Relaxed structures: Ir(111) on KBr(110) (rock salt structure)

The metal film is strained to fit the substrate, and the learned potential PET-MAD placed it. DFT then relaxed the substrate's upper half and the film's two nearest planes, with the rest of the film rigid.

The substrate's slab alone (12 Br and 12 K atoms), relaxed in r2SCAN+rVV10:
24
Lattice="4.6221 0 0 0 19.6099 0 0 0 27.5318" pbc="T T F"
Br 0.005 3.266 5.5
K 4.619 6.532 5.529
Br 0.005 9.803 5.5
K 4.619 13.068 5.529
Br 0.005 16.339 5.5
K 4.619 19.605 5.529
Br 2.311 0 7.754
K 2.311 3.268 7.754
Br 2.311 6.537 7.754
K 2.311 9.805 7.754
Br 2.311 13.073 7.754
K 2.311 16.341 7.754
Br 0.001 3.265 10.115
Br 0 9.796 10.113
K 4.618 13.071 10.15
Br 0 16.344 10.114
K 4.614 6.534 10.159
K 4.614 19.606 10.157
K 2.315 3.262 12.313
K 2.313 9.805 12.311
K 2.313 16.341 12.313
Br 2.309 0.002 12.406
Br 2.31 6.522 12.406
Br 2.307 13.063 12.395

The substrate's slab alone (12 Br and 12 K atoms), relaxed in r2SCAN+rVV10:
24
Lattice="4.6221 0 0 0 19.6099 0 0 0 27.5318" pbc="T T F"
Br 0.005 3.266 5.5
K 4.619 6.532 5.529
Br 0.005 9.803 5.5
K 4.619 13.068 5.529
Br 0.005 16.339 5.5
K 4.619 19.605 5.529
Br 2.311 0 7.754
K 2.311 3.268 7.754
Br 2.311 6.537 7.754
K 2.311 9.805 7.754
Br 2.311 13.073 7.754
K 2.311 16.341 7.754
K 0 0 10.065
Br 0 3.268 10.065
K 0 6.537 10.065
Br 0 9.805 10.065
K 0 13.073 10.065
Br 0 16.341 10.065
K 2.309 3.263 12.29
Br 2.309 6.531 12.312
K 2.309 9.8 12.29
Br 2.309 13.068 12.312
K 2.309 16.336 12.29
Br 2.309 19.605 12.312

The strained film alone (56 Ir atoms), relaxed in r2SCAN+rVV10:
56
Lattice="4.6221 0 0 0 19.6099 0 0 0 27.5318" pbc="T T F"
Ir 2.03 0.518 14.672
Ir 4.341 1.918 14.672
Ir 2.03 3.319 14.672
Ir 4.341 4.72 14.672
Ir 2.03 6.12 14.672
Ir 4.341 7.521 14.672
Ir 2.03 8.922 14.672
Ir 4.341 10.323 14.672
Ir 2.03 11.723 14.672
Ir 4.341 13.124 14.672
Ir 2.03 14.525 14.672
Ir 4.341 15.925 14.672
Ir 2.03 17.326 14.672
Ir 4.341 18.727 14.672
Ir 3.594 0.52 16.836
Ir 1.283 1.921 16.836
Ir 3.594 3.321 16.836
Ir 1.283 4.722 16.836
Ir 3.594 6.123 16.836
Ir 1.283 7.524 16.836
Ir 3.594 8.924 16.836
Ir 1.283 10.325 16.836
Ir 3.594 11.726 16.836
Ir 1.283 13.126 16.836
Ir 3.594 14.527 16.836
Ir 1.283 15.928 16.836
Ir 3.594 17.328 16.836
Ir 1.283 18.729 16.836
Ir 0.533 0.52 19.004
Ir 2.844 1.921 19.004
Ir 0.533 3.322 19.004
Ir 2.844 4.722 19.004
Ir 0.533 6.123 19.004
Ir 2.844 7.524 19.004
Ir 0.533 8.925 19.004
Ir 2.844 10.325 19.004
Ir 0.533 11.726 19.004
Ir 2.844 13.127 19.004
Ir 0.533 14.527 19.004
Ir 2.844 15.928 19.004
Ir 0.533 17.329 19.004
Ir 2.844 18.73 19.004
Ir 2.074 0.52 21.218
Ir 4.385 1.921 21.218
Ir 2.074 3.322 21.218
Ir 4.385 4.722 21.218
Ir 2.074 6.123 21.218
Ir 4.385 7.524 21.218
Ir 2.074 8.925 21.218
Ir 4.385 10.325 21.218
Ir 2.074 11.726 21.218
Ir 4.385 13.127 21.218
Ir 2.074 14.527 21.218
Ir 4.385 15.928 21.218
Ir 2.074 17.329 21.218
Ir 4.385 18.73 21.218
